Relaxed structures: amorphous SiO2/HfO2 with an oxide layer of 75% Cs and 25% B

Each slab has the added oxide between SiO2 below and HfO2 above. Learned potentials melted, quenched and relaxed it. DFT then relaxed only its middle, for up to 12 steps.

A slab (B2Cs6Hf24O102Si24), relaxed in r2SCAN:
158
Lattice="10.5 0 0 0 10.5 0 0 0 30" pbc="T T F"
O 4.412 6.795 5.349
O 7.144 5.593 5.451
O 6.762 8.245 5.489
O 9.366 8.758 5.498
O 7.743 0.365 5.683
O 1.712 7.989 5.68
O 9.973 4.476 5.932
O 1.966 5.513 5.885
Si 6.051 6.814 5.864
Si 2.872 6.86 6.07
Si 7.913 9.271 6.078
O 7.751 3.126 6.228
Si 8.308 4.665 6.254
Si 0.274 8.526 6.317
O 5.55 1.588 6.359
Si 7.18 1.645 6.558
Si 0.908 4.649 6.791
O 0.64 10.018 6.809
O 3.124 0.401 6.91
O 1.903 3.441 7.314
Si 4.538 0.977 7.477
O 5.881 6.712 7.476
O 10.245 7.582 7.517
O 3.268 7.054 7.648
O 8.402 5.485 7.652
O 7.734 9.245 7.727
Si 1.796 0.036 7.78
O 4.245 4.676 7.852
O 7.498 1.3 8.136
O 0.429 5.288 8.224
Si 4.544 6.226 8.234
Si 3.195 3.532 8.326
Si 9.655 6.299 8.302
O 5.365 10.351 8.327
O 4.045 2.17 8.435
O 1.057 1.199 8.674
Si 6.973 10.341 8.685
O 2.264 9.379 8.825
O 9.18 6.91 9.703
O 2.426 3.469 9.75
O 4.361 5.755 9.831
O 4.719 8.086 9.752
Si 1.274 2.288 9.991
Si 3.185 8.756 10.017
O 7.35 10.066 10.202
O 6.683 6.245 10.408
O 0.015 3.183 10.592
O 2.254 7.608 10.643
Si 5.192 6.804 10.714
Si 8.183 6.573 10.929
O 1.933 1.319 11.085
O 3.718 9.787 11.139
Cs 5.169 3.148 11.405
O 0.842 5.578 11.512
O 8.778 5.207 11.567
Si 7.568 9.537 11.73
Si 10.246 4.384 11.753
O 7.809 7.919 11.799
Si 1.381 7.051 11.897
O 0.151 8.059 12.215
O 4.872 6.79 12.273
O 8.945 10.134 12.326
O 6.133 10.044 12.422
Si 4.465 9.986 12.568
Si 2.043 1.126 12.708
O 3.699 0.855 13.037
O 1.163 10.294 12.99
Si 10.285 9.445 13.06
O 10.152 3.847 13.229
O 2.395 6.947 13.157
O 1.639 2.462 13.418
Si 3.943 7.219 13.613
O 4.163 8.842 13.648
B 0.319 2.887 14.181
O 10.013 1.768 14.539
O 9.815 8.978 14.499
O 4.321 6.444 14.916
Cs 8.049 5.823 15.095
O 0.8 3.516 15.387
Cs 3.955 3.363 15.532
Cs 7.07 0.141 15.681
Cs 1.04 6.23 15.91
B 10.021 9.162 15.925
O 0.395 10.142 16.27
Hf 0.468 1.791 16.411
O 6.512 7.909 16.455
O 2.386 1.337 16.563
O 9.318 8.288 16.641
O 5.915 4.963 16.924
Hf 5.032 6.755 17.036
O 3.196 8.21 17.185
Hf 2.512 10.066 17.507
O 10.418 2.348 18.18
O 7.133 2.606 18.196
O 8.546 6.06 18.213
Hf 7.888 8.127 18.223
O 8.849 10.061 18.501
O 0.788 6.197 18.628
Hf 7.144 4.614 18.695
O 3.7 6.079 18.68
O 6.213 6.795 18.703
O 1.17 9.351 18.718
O 6.379 9.67 18.663
O 3.733 0.081 18.885
Hf 2.146 7.522 19.122
Hf 7.421 0.92 19.208
Cs 3.502 2.9 19.779
O 8.794 4.237 19.946
Hf 9.914 6.047 20.026
O 8.968 7.95 19.952
Hf 10.164 9.778 20.135
Hf 10.206 2.71 20.198
Hf 4.989 9.676 20.209
Hf 4.981 6.47 20.27
O 3.636 8.083 20.346
O 6.008 4.689 20.368
O 8.866 1.109 20.49
O 6.022 0.883 20.646
O 0.88 0.973 20.623
O 0.786 4.4 20.661
O 0.866 7.874 20.69
O 6.136 8.049 20.778
O 4.873 2.726 22.333
O 10.127 2.724 22.309
O 4.872 6.225 22.332
O 10.126 6.223 22.309
O 4.872 9.724 22.333
O 10.125 9.724 22.309
O 2.155 2.718 22.518
O 7.4 2.727 22.517
O 2.154 6.22 22.516
O 7.399 6.224 22.517
O 2.155 9.72 22.519
O 7.397 9.725 22.519
Hf 1.04 0.969 22.797
Hf 6.285 0.976 22.814
Hf 1.04 4.469 22.794
Hf 6.285 4.475 22.815
Hf 1.04 7.97 22.794
Hf 6.285 7.974 22.815
Hf 3.62 2.718 23.916
Hf 8.877 2.724 23.897
Hf 3.619 6.219 23.914
Hf 8.877 6.223 23.897
Hf 3.62 9.719 23.916
Hf 8.876 9.723 23.897
O 2.472 0.969 24.337
O 4.915 0.973 24.289
O 7.729 0.977 24.332
O 10.168 0.974 24.265
O 2.472 4.469 24.332
O 4.916 4.473 24.291
O 7.731 4.476 24.333
O 10.171 4.471 24.265
O 2.472 7.968 24.333
O 4.916 7.97 24.29
O 7.73 7.974 24.331
O 10.169 7.974 24.264

A slab (B2Cs6Hf24O102Si24), relaxed in r2SCAN:
158
Lattice="10.5 0 0 0 10.5 0 0 0 30" pbc="T T F"
O 4.008 6.889 5.244
O 0.987 2.714 5.382
O 1.86 5.415 5.37
O 1.375 8.033 5.428
O 0.278 0.039 5.574
O 5.607 4.732 5.614
O 6.736 7.254 5.628
Si 2.464 6.873 5.84
O 9.162 8.438 5.782
Si 5.41 6.345 5.938
O 5.872 1.86 5.965
Si 0.933 4.253 6.003
O 9.908 4.815 6.109
Si 0.179 8.973 6.081
Si 1.073 1.298 6.233
O 6.916 9.828 6.227
Si 6.163 3.413 6.431
O 7.766 3.491 6.45
Si 7.649 8.38 6.419
O 2.594 0.757 6.455
Si 6.219 0.589 6.962
Si 8.824 4.387 7.249
O 1.383 4.031 7.533
O 5.21 6.527 7.536
O 2.664 7.051 7.46
O 4.829 0.07 7.658
O 0.377 8.959 7.679
O 0.527 1.597 7.763
Si 3.307 0.58 7.909
O 5.564 3.476 7.932
O 8.032 5.595 7.929
O 7.77 8.082 8.03
O 7.292 1.156 8.074
Si 3.836 6.4 8.387
O 3.392 2.081 8.532
Si 0.557 3.048 8.512
O 9.531 3.603 8.49
O 3.46 4.846 8.51
Si 4.21 3.451 8.796
O 2.446 10.055 8.872
Si 8.013 6.793 9.002
Si 1.116 9.113 9.095
Si 7.335 1.424 9.712
O 4.132 7.201 9.745
O 9.374 6.881 9.842
O 1.342 7.689 9.809
O 6.723 6.523 9.934
O 8.885 1.126 10.046
O 1.224 2.964 9.999
O 0.272 9.929 10.197
O 4.495 3.438 10.35
O 7.047 2.882 10.374
O 6.359 0.332 10.505
Si 5.415 6.97 10.73
O 0.848 5.365 10.825
Si 0.237 6.898 10.78
Si 9.514 10.496 10.985
Si 1.27 3.924 11.338
O 8.334 9.43 11.37
O 5.762 8.376 11.454
Cs 3.397 0.568 11.654
Si 4.389 4.218 11.748
O 4.801 5.804 11.736
Si 6.73 9.72 11.696
Si 7.154 3.514 11.931
O 2.776 3.976 12.085
O 7.659 4.965 12.192
O 0.094 7.471 12.225
O 10.117 0.705 12.329
O 0.247 3.263 12.404
O 5.537 3.402 12.584
O 8.129 2.407 12.69
Si 9.704 2.139 13.06
O 6.462 10.115 13.188
Cs 9.414 9.006 14.144
Cs 9.605 5.401 14.335
O 9.883 2.075 14.62
Cs 5.678 7.377 14.619
Cs 6.978 1.395 15.574
Cs 1.522 0.92 15.972
O 3.95 9.722 16.82
O 3.82 7.256 16.921
O 8.952 7.309 16.912
O 9.193 9.782 16.891
B 3.467 8.527 17.256
B 8.68 8.583 17.306
O 2.641 8.659 18.422
O 0.216 1.54 18.541
O 5.464 1.554 18.492
O 0.227 4.911 18.509
O 5.479 4.908 18.503
O 7.874 8.737 18.463
O 2.965 1.584 18.594
O 8.224 1.596 18.608
O 2.989 4.862 18.627
O 8.241 4.862 18.6
Hf 9.542 6.564 18.835
O 5.19 8.465 18.836
O 10.434 8.471 18.823
Hf 4.284 6.559 18.863
Hf 4.271 10.362 18.871
Hf 9.502 10.369 18.93
Hf 4.29 3.23 19.023
Hf 9.546 3.231 19.026
Hf 1.632 1.491 20.126
Hf 6.87 1.501 20.105
Hf 1.629 4.971 20.108
Hf 6.884 4.972 20.094
Hf 1.511 8.485 20.125
Hf 6.743 8.491 20.14
O 0.509 6.653 20.341
O 5.746 10.318 20.344
O 0.498 3.238 20.428
O 5.744 3.238 20.421
O 5.761 6.648 20.354
O 0.503 10.301 20.374
O 3.016 6.773 20.482
O 8.273 6.772 20.451
O 3.026 10.245 20.526
O 3.038 3.219 20.614
O 8.287 3.238 20.609
O 8.262 10.264 20.558
O 1.881 1.49 22.244
O 7.132 1.494 22.233
O 1.881 4.989 22.244
O 7.135 4.995 22.23
O 1.878 8.497 22.245
O 7.132 8.504 22.23
O 4.41 1.492 22.438
O 9.663 1.495 22.436
O 4.41 4.995 22.43
O 9.664 4.992 22.432
O 4.407 8.495 22.431
O 9.661 8.496 22.437
Hf 3.296 3.243 22.724
Hf 8.549 3.242 22.715
Hf 3.295 6.744 22.725
Hf 8.551 6.744 22.713
Hf 3.293 10.243 22.727
Hf 8.547 10.246 22.718
Hf 0.633 1.491 23.83
Hf 5.887 1.492 23.82
Hf 0.632 4.989 23.828
Hf 5.886 4.995 23.815
Hf 0.631 8.493 23.831
Hf 5.884 8.495 23.816
O 1.93 3.239 24.2
O 4.74 3.247 24.246
O 7.18 3.245 24.186
O 1.93 6.742 24.2
O 4.741 6.745 24.244
O 7.182 6.747 24.183
O 9.988 6.741 24.246
O 1.929 10.242 24.206
O 4.739 10.241 24.249
O 7.181 10.246 24.193
O 9.985 3.244 24.251
O 9.986 10.244 24.251

A slab (B2Cs6Hf24O102Si24), relaxed in r2SCAN:
158
Lattice="10.5 0 0 0 10.5 0 0 0 30" pbc="T T F"
O 7.545 0.778 5.17
O 10.329 0.141 5.286
O 1.851 8.677 5.398
O 4.796 1.503 5.514
O 2.401 5.958 5.616
O 2.276 0.732 5.664
O 6.737 3.185 5.682
Si 8.825 0.057 5.898
Si 6.364 1.635 5.927
O 4.416 7.71 5.899
O 8.548 8.969 5.893
Si 1.202 10.078 5.991
O 6.147 5.694 6.094
Si 2.773 7.508 6.051
O 2.776 3.269 6.174
Si 3.366 1.736 6.281
O 0.393 4.509 6.63
Si 2.027 4.667 6.583
Si 6.69 4.343 6.794
O 9.346 6.672 6.834
Si 5.548 6.995 6.855
Si 8.456 7.984 7.159
O 8.212 4.478 7.337
O 8.913 0.657 7.43
Si 9.656 5.201 7.445
O 6.854 7.806 7.367
O 6.475 1.238 7.509
O 0.888 9.844 7.582
O 2.497 7.604 7.651
O 3.584 1.217 7.796
O 5.593 3.934 7.937
O 2.55 5.073 8.072
O 4.798 6.534 8.216
Si 7.773 1.135 8.492
O 9.142 8.653 8.463
Si 3.217 6.475 8.561
Si 0.05 9.358 8.884
O 10.115 5.268 8.993
O 8.259 2.533 9.163
Si 3.812 1.268 9.361
Si 5.284 3.714 9.534
O 5.167 2.101 9.731
O 7.376 0.21 9.759
O 0.884 8.268 9.774
O 2.514 2.054 9.926
O 10.243 0.037 9.971
O 4.01 10.33 10.042
O 3.127 6.764 10.114
O 3.909 4.199 10.24
O 6.605 4.294 10.285
Si 7.873 3.308 10.545
Si 10.376 5.001 10.552
O 1.282 4.264 10.769
Si 2.622 3.377 10.866
O 9.12 4.143 11.117
Si 7.292 0.613 11.345
O 10.37 6.408 11.343
Si 0.765 7.77 11.324
O 7.343 2.216 11.601
Si 4.409 10.002 11.59
Si 10.184 10.435 11.617
Si 3.577 7.037 11.688
O 4.471 8.42 11.736
O 5.929 0.02 11.965
O 8.639 0.119 12.088
O 10.461 8.922 12.118
O 0.783 0.943 12.207
O 2.082 7.533 12.211
O 2.72 2.785 12.374
O 4.273 5.901 12.484
O 3.358 0.225 12.584
Si 2.19 1.33 12.986
Cs 7.138 6.342 13.118
Cs 1.77 5.22 14.29
O 1.99 1.376 14.536
O 8.843 4.642 14.876
Cs 5.185 0 15.586
B 9.327 3.664 15.685
O 0.197 3.468 15.847
Cs 5.917 3.894 16.052
O 2.881 3.632 16.363
Hf 1.495 2.051 16.489
O 8.498 2.872 16.508
Cs 1.406 8.784 16.485
O 10.384 0.897 17.014
O 2.892 0.575 17.095
O 3.394 6.314 17.136
Cs 9.311 6.31 17.341
O 5.774 6.654 17.495
O 6.609 1.427 17.814
B 4.443 6.815 17.835
Hf 8.711 1.475 17.937
Hf 2.789 4.488 18.105
O 1.944 2.575 18.521
O 1.199 5.465 18.817
O 4.612 4.515 19.049
Hf 2.757 0.733 19.052
O 1.249 9.954 19.075
O 7.755 5.048 19.163
O 4.281 7.275 19.163
O 4.528 9.975 19.187
O 7.948 10.242 19.2
O 9.083 2.524 19.529
Hf 6.119 6.049 19.499
Hf 6.058 0.854 19.635
O 4.181 1.873 20.016
O 10.045 7.653 20.38
O 6.548 7.694 20.486
O 6.49 2.551 20.675
Hf 8.189 3.815 20.673
Hf 1.075 5.907 20.701
Hf 4.273 8.665 20.704
Hf 8.13 9.009 20.762
Hf 0.915 9.094 20.797
Hf 4.598 3.583 20.877
O 2.33 7.571 20.861
O 2.787 4.786 21.19
O 2.838 10.112 21.205
O 9.825 4.948 21.273
O 6.146 4.976 21.266
O 6.313 10.095 21.271
O 9.743 10.14 21.334
O 1.03 3.657 22.931
O 4.531 3.656 22.929
O 8.033 3.658 22.927
O 1.023 8.908 22.924
O 4.532 8.906 22.924
O 8.042 8.908 22.924
O 1.03 0.935 23.118
O 4.531 0.932 23.12
O 8.033 0.935 23.115
O 1.028 6.183 23.12
O 4.529 6.181 23.121
O 8.03 6.184 23.116
Hf 2.777 5.067 23.414
Hf 6.281 5.068 23.411
Hf 9.778 5.066 23.412
Hf 2.778 10.321 23.407
Hf 6.284 10.319 23.406
Hf 9.781 10.316 23.409
Hf 1.03 2.401 24.514
Hf 4.531 2.403 24.511
Hf 8.033 2.402 24.509
Hf 1.027 7.655 24.508
Hf 4.53 7.654 24.508
Hf 8.032 7.654 24.507
O 2.78 1.255 24.935
O 6.282 1.254 24.934
O 9.781 1.251 24.936
O 2.781 3.697 24.887
O 6.282 3.696 24.882
O 9.777 3.694 24.885
O 2.779 6.507 24.936
O 6.281 6.506 24.934
O 9.778 6.502 24.936
O 2.777 8.947 24.875
O 6.283 8.947 24.876
O 9.781 8.945 24.887

A slab (B2Cs6Hf24O102Si24), relaxed in r2SCAN:
158
Lattice="10.5 0 0 0 10.5 0 0 0 30" pbc="T T F"
O 3.939 5.173 5.249
O 6.318 6.711 5.226
O 8.316 8.392 5.405
O 9.181 1.003 5.546
O 1.421 1.264 5.48
O 1.202 4.577 5.545
O 3.978 0.631 5.681
O 8.992 4.563 5.743
O 5.67 9.144 5.713
O 0.269 9.429 5.681
O 10.44 6.802 5.753
O 6.534 1.057 5.905
Si 5.37 5.598 5.918
Si 6.825 8.054 5.988
Si 0.126 0.5 6.064
O 6.305 4.277 6.074
Si 2.709 4.539 6.137
Si 9.786 8.22 6.111
Si 10.389 5.257 6.226
Si 2.78 1.459 6.349
Si 5.329 0.082 6.356
O 3.137 3.019 6.434
Si 7.97 1.132 6.628
Si 7.769 4.099 6.733
O 8.038 2.604 7.263
O 4.993 6.322 7.319
O 2.613 5.385 7.521
O 7.034 8.044 7.617
O 0.086 0.824 7.676
O 9.595 8.329 7.727
O 8.042 10.459 7.74
O 2.591 0.856 7.85
O 10.423 5.112 7.86
O 5.168 0.045 7.979
O 7.86 4.992 8.083
Si 8.206 8.943 8.305
Si 3.793 6.082 8.362
Si 1.27 0.757 8.777
Si 9.235 4.966 8.952
O 3.044 7.347 9.028
O 1.563 9.701 9.317
O 4.538 5.135 9.448
Si 4.876 0.183 9.549
O 9.552 6.458 9.578
O 8.13 8.629 9.888
Si 2.688 8.671 9.913
O 3.931 1.428 10.084
O 1.008 1.664 10.073
O 4.142 9.365 10.07
O 6.182 2.949 10.166
O 6.328 0.354 10.258
O 8.871 4.205 10.342
Si 5.326 4.291 10.558
Si 9.061 7.52 10.668
Si 6.544 1.674 11.166
O 6.439 5.136 11.355
O 2.206 8.256 11.396
O 10.149 8.399 11.387
O 4.08 3.769 11.486
Si 3.921 2.147 11.559
Si 8.051 4.971 11.596
Si 1.033 1.464 11.719
O 7.981 1.719 11.826
O 8.429 6.541 11.818
O 0.841 10.459 12.202
O 5.305 1.646 12.279
O 2.513 1.902 12.28
O 10.462 2.504 12.3
Si 0.93 8.813 12.296
O 8.438 4.077 12.872
Si 8.933 2.486 12.966
Cs 1.618 5.386 13.349
O 0.911 8.217 13.735
O 8.905 1.825 14.359
Cs 8.747 9.623 14.795
Cs 5.224 1.699 16.543
Cs 1.323 8.109 16.719
Cs 0.67 1.944 16.783
Cs 5.557 8.229 16.897
O 8.484 0.147 17.48
O 3.345 10.113 17.484
O 8.359 2.638 17.616
O 3.548 3.698 17.583
O 3.6 6.187 17.596
B 8.046 1.361 17.947
B 3.928 4.931 17.993
O 7.212 1.223 19.095
O 4.67 4.908 19.248
O 2.021 1.502 19.273
O 7.359 5.024 19.34
O 2.078 8.332 19.324
O 7.338 8.319 19.311
O 9.844 8.348 19.339
O 4.564 1.444 19.411
O 9.854 4.965 19.377
O 4.593 8.389 19.45
Hf 3.277 10.175 19.406
O 9.739 1.406 19.525
O 2.165 4.919 19.512
Hf 8.584 3.312 19.628
Hf 3.23 3.086 19.725
Hf 8.581 10.035 19.652
Hf 3.242 6.728 19.762
Hf 8.524 6.662 19.846
Hf 0.691 1.394 20.91
Hf 5.912 1.354 20.889
Hf 0.721 4.903 20.939
Hf 5.956 4.903 20.893
Hf 0.72 8.437 20.9
Hf 5.939 8.441 20.923
O 7.066 3.11 20.973
O 1.807 10.172 21.004
O 7.123 10.165 21.075
O 1.81 3.12 21.209
O 1.808 6.698 21.229
O 7.077 6.659 21.247
O 4.557 3.215 21.335
O 9.786 3.236 21.343
O 4.559 6.588 21.337
O 9.793 10.078 21.343
O 4.601 10.169 21.336
O 9.792 6.661 21.388
O 0.454 1.401 23.03
O 5.705 1.401 23.032
O 0.455 4.91 23.027
O 5.705 4.906 23.031
O 0.457 8.408 23.029
O 5.706 8.407 23.031
O 3.178 1.411 23.225
O 8.427 1.412 23.225
O 3.178 4.91 23.226
O 8.426 4.91 23.224
O 3.178 8.409 23.224
O 8.429 8.409 23.225
Hf 4.292 3.161 23.518
Hf 9.541 3.162 23.514
Hf 4.293 6.661 23.515
Hf 9.543 6.66 23.512
Hf 4.293 10.16 23.514
Hf 9.543 10.16 23.512
Hf 1.707 1.407 24.614
Hf 6.957 1.408 24.616
Hf 1.706 4.909 24.613
Hf 6.958 4.909 24.616
Hf 1.707 8.409 24.614
Hf 6.959 8.408 24.615
O 0.414 3.161 24.983
O 2.855 3.159 25.041
O 5.664 3.159 24.989
O 8.105 3.161 25.041
O 0.414 6.661 24.986
O 2.855 6.659 25.039
O 5.664 6.663 24.987
O 8.106 6.658 25.04
O 0.414 10.16 24.986
O 2.854 10.159 25.038
O 5.665 10.161 24.987
O 8.106 10.159 25.038

A slab (B2Cs6Hf24O102Si24), relaxed in r2SCAN:
158
Lattice="10.5 0 0 0 10.5 0 0 0 30" pbc="T T F"
O 1.486 5.811 5.164
O 2.027 2.975 5.42
O 1.448 0.438 5.457
O 0.643 8.482 5.52
O 9.312 0.175 5.838
O 3.98 1.221 5.835
O 10.128 4.132 5.917
Si 1.259 4.335 5.877
O 6.756 0.891 6.001
Si 1.515 7.2 6.073
O 5.111 9.277 6.081
Si 0.287 9.986 6.08
Si 2.407 1.551 6.153
O 3.102 7.544 6.287
Si 5.26 0.381 6.406
Si 8.188 0.898 6.813
Si 4.492 8.036 6.965
O 8.543 2.497 7.139
O 7.865 5.227 7.093
Si 9.067 4.085 7.172
O 5.612 6.841 7.16
O 1.867 4.511 7.38
O 0.76 6.857 7.479
O 0.387 9.993 7.703
O 2.063 1.444 7.784
O 5.217 0.581 8.006
Si 6.961 6.324 7.959
O 8.077 10.421 8.158
Si 0.943 5.465 8.3
O 10.018 4.666 8.423
O 7.754 7.709 8.392
O 4.125 8.691 8.421
Si 0.948 0.635 8.704
O 10.313 1.758 9.018
Si 7.728 9.16 9.129
Si 4.861 9.972 9.114
O 6.638 5.501 9.325
O 1.582 5.82 9.733
O 6.246 9.404 9.728
O 8.221 3.364 9.865
O 1.367 10.46 10.076
Si 9.465 2.37 10.264
O 4.022 10.459 10.363
Si 7.232 4.506 10.473
O 8.66 9.115 10.454
O 8.75 1.139 11.002
O 5.903 3.827 11.123
Si 1.437 6.503 11.195
O 1.731 8.105 11.19
O 0.018 3.054 11.253
Si 1.331 9.646 11.462
O 7.982 5.386 11.596
O 10.449 6.322 11.734
Si 8.877 10.192 11.672
O 4.001 2.015 11.848
Si 3.918 0.405 11.906
O 2.58 5.865 12.171
O 10.383 9.786 12.195
Si 5.161 3.043 12.317
O 2.492 10.298 12.415
Si 9.2 5.778 12.656
O 7.726 10.22 12.812
Si 0.168 3.091 12.894
O 5.109 10.344 12.858
Cs 5.927 7.192 13.025
O 6.282 2.161 13.106
O 1.752 3.512 13.091
O 4.347 4.154 13.216
O 9.756 4.399 13.32
Si 2.787 4.706 13.311
Si 6.477 0.555 13.542
O 10.255 1.855 13.742
O 8.736 6.805 13.744
O 2.474 5.356 14.755
Cs 0.756 7.972 14.835
O 6.569 0.424 15.095
O 4.467 6.175 15.802
B 3.177 5.944 15.9
Cs 9.516 0.496 15.957
Cs 10.39 4.276 16.137
Cs 5.065 3.252 16.177
Cs 4.784 8.963 16.315
O 2.288 6.233 16.92
O 2.301 2.277 17.109
O 2.242 10.283 17.07
B 2.636 1.017 17.465
O 3.471 0.976 18.672
O 0.845 8.02 18.723
O 6.156 1.023 18.845
O 0.871 4.51 18.784
O 6.152 4.494 18.846
O 8.622 1.034 18.895
O 3.386 4.491 18.889
O 8.601 4.514 18.853
O 3.37 8.046 18.894
O 6.128 8.039 18.852
O 8.569 8.027 18.867
O 0.956 1.025 19.004
Hf 2.116 6.278 18.974
Hf 1.995 9.655 19.138
Hf 2.024 2.875 19.162
Hf 7.305 2.762 19.329
Hf 7.288 6.274 19.267
Hf 7.3 9.774 19.317
Hf 9.986 7.985 20.331
Hf 4.688 1.009 20.365
Hf 10.012 1.023 20.401
Hf 4.703 4.527 20.378
Hf 9.992 4.554 20.357
Hf 4.69 8.01 20.389
O 0.602 6.278 20.519
O 0.557 2.829 20.645
O 0.551 9.704 20.626
O 5.833 2.751 20.685
O 5.857 6.268 20.653
O 5.834 9.782 20.683
O 3.314 2.695 20.789
O 3.335 6.268 20.781
O 8.55 6.267 20.831
O 3.304 9.824 20.792
O 8.55 2.782 20.865
O 8.544 9.774 20.857
O 4.456 1.016 22.513
O 9.703 1.025 22.501
O 4.46 4.518 22.511
O 9.705 4.523 22.505
O 4.46 8.011 22.516
O 9.707 8.02 22.506
O 1.929 1.011 22.697
O 7.176 1.026 22.705
O 1.93 4.51 22.699
O 7.178 4.528 22.71
O 1.934 8.009 22.704
O 7.178 8.023 22.708
Hf 3.046 2.763 22.991
Hf 8.291 2.775 22.99
Hf 3.048 6.259 22.994
Hf 8.293 6.274 22.994
Hf 3.046 9.762 22.995
Hf 8.291 9.775 22.988
Hf 0.456 1.013 24.085
Hf 5.707 1.021 24.099
Hf 0.457 4.511 24.088
Hf 5.707 4.521 24.101
Hf 0.458 8.011 24.09
Hf 5.709 8.018 24.103
O 1.605 2.76 24.512
O 4.413 2.77 24.468
O 6.856 2.772 24.521
O 9.664 2.771 24.461
O 1.602 6.258 24.513
O 4.41 6.262 24.476
O 6.855 6.274 24.527
O 9.661 6.269 24.467
O 1.601 9.761 24.513
O 4.41 9.768 24.474
O 6.853 9.772 24.518
O 9.66 9.774 24.459

A slab (B2Cs6Hf24O102Si24), relaxed in r2SCAN:
158
Lattice="10.5 0 0 0 10.5 0 0 0 30" pbc="T T F"
O 3.78 10.468 5.185
O 1.109 0.936 5.264
O 6.567 9.819 5.444
O 9.047 0.356 5.475
O 8.426 7.992 5.602
Si 2.573 0.771 5.945
Si 8.095 9.594 5.976
Si 10.237 1.318 6.099
O 10.096 2.97 6.109
O 6.473 6.124 6.101
Si 5.128 10.182 6.109
O 3.135 2.263 6.283
O 8.878 5.301 6.348
Si 7.968 6.648 6.458
O 5.051 3.951 6.628
O 5.435 1.147 6.791
O 4.681 8.892 6.994
Si 4.541 2.48 7.079
Si 9.962 4.317 7.071
Si 5.628 5.337 7.252
O 0.673 5.413 7.351
O 2.347 10.496 7.38
O 8.275 9.634 7.589
O 10.433 0.871 7.654
O 2.32 7.533 7.769
O 4.578 6.407 7.859
O 7.896 7.128 8.027
Si 3.906 7.888 8.008
Si 0.96 6.769 8.245
O 10.276 7.886 8.232
Si 1.273 0.52 8.485
O 9.624 3.639 8.518
O 6.603 4.826 8.45
Si 8.754 8.41 8.541
O 4.354 2.448 8.686
O 1.969 1.723 9.369
O 3.984 8.515 9.505
O 0.862 9.945 9.619
Si 3.243 2.634 9.848
O 1.125 6.239 9.788
O 2.717 4.161 10.035
Si 6.77 5.073 10.032
O 8.387 8.68 10.034
Si 9.391 3.602 10.103
O 8.284 4.725 10.487
O 6.395 6.578 10.516
O 9.015 2.118 10.612
O 5.792 4.028 10.74
Si 1.495 4.974 10.748
O 0.242 3.966 10.864
Si 3.723 8.509 11.1
Si 0.989 9.867 11.242
O 3.999 2.264 11.268
O 2.592 9.644 11.536
Si 8.787 8.899 11.565
O 3.111 7.149 11.659
O 10.407 8.71 11.706
O 5.217 8.6 11.799
O 0.427 0.745 11.933
Si 9.343 1.243 11.945
Si 6.293 7.367 11.932
O 8.428 10.415 11.874
Si 5.227 3.148 11.95
O 1.696 5.297 12.321
O 7.788 7.893 12.38
O 6.319 2.281 12.701
O 4.593 4.193 13.039
O 5.864 6.25 13.041
Si 2.353 6.624 13.057
O 8.887 1.976 13.292
B 4.705 5.524 13.31
O 3.672 6.135 13.944
O 1.387 7.504 13.887
Si 7.333 1.773 13.967
Cs 3.854 0.713 14.178
Cs 9.281 5.751 14.223
O 6.851 0.358 14.393
O 7.358 2.997 15.046
Cs 0.563 9.728 16.044
Cs 0.863 3.154 16.104
B 8.174 2.978 16.251
Cs 5.912 8.945 16.256
Cs 5.482 4.726 16.441
O 2.899 1.236 16.696
O 8.607 1.775 16.694
O 8.468 4.252 16.679
O 7.205 6.605 18.453
O 1.953 9.786 18.523
O 7.238 9.937 18.518
Hf 3.17 1.238 18.608
O 7.193 3.002 18.589
O 4.446 3.103 18.631
O 1.966 3.204 18.575
O 1.98 6.478 18.613
O 4.454 6.495 18.625
O 9.695 6.559 18.59
O 4.461 9.907 18.599
O 9.717 9.942 18.585
O 9.743 3.027 18.717
Hf 8.44 1.285 18.825
Hf 8.444 4.741 18.838
Hf 3.131 8.214 19.11
Hf 8.405 8.25 19.059
Hf 3.126 4.781 19.159
O 1.71 1.233 20.121
Hf 5.828 2.963 20.12
Hf 0.536 6.49 20.138
Hf 5.864 6.51 20.118
Hf 0.59 10.007 20.099
Hf 5.821 10.051 20.12
Hf 0.606 2.988 20.152
O 7.006 1.23 20.308
O 6.966 4.793 20.273
O 6.968 8.253 20.441
O 4.487 1.241 20.527
O 9.708 1.219 20.546
O 1.714 4.78 20.549
O 9.68 4.804 20.548
O 1.703 8.224 20.497
O 4.473 4.779 20.645
O 4.451 8.244 20.622
O 9.693 8.241 20.606
O 0.354 3.003 22.264
O 5.607 3.004 22.27
O 0.357 6.499 22.262
O 5.606 6.505 22.27
O 0.356 10.001 22.264
O 5.61 10 22.268
O 3.081 3.006 22.466
O 8.327 3.005 22.458
O 3.08 6.507 22.464
O 8.329 6.507 22.457
O 3.079 10.008 22.466
O 8.331 10.004 22.458
Hf 9.444 1.256 22.746
Hf 9.444 4.755 22.744
Hf 9.445 8.255 22.745
Hf 4.195 1.256 22.757
Hf 4.196 4.758 22.755
Hf 4.193 8.258 22.756
Hf 1.608 3.005 23.85
Hf 6.861 3.003 23.852
Hf 1.607 6.503 23.85
Hf 6.863 6.505 23.851
Hf 1.606 10.004 23.852
Hf 6.863 10.002 23.852
O 0.315 1.255 24.219
O 5.569 1.254 24.227
O 0.314 4.756 24.218
O 5.568 4.758 24.227
O 0.314 8.255 24.219
O 5.567 8.26 24.226
O 2.755 1.256 24.281
O 8.01 1.254 24.273
O 2.756 4.755 24.278
O 8.008 4.755 24.27
O 2.753 8.255 24.279
O 8.011 8.254 24.275
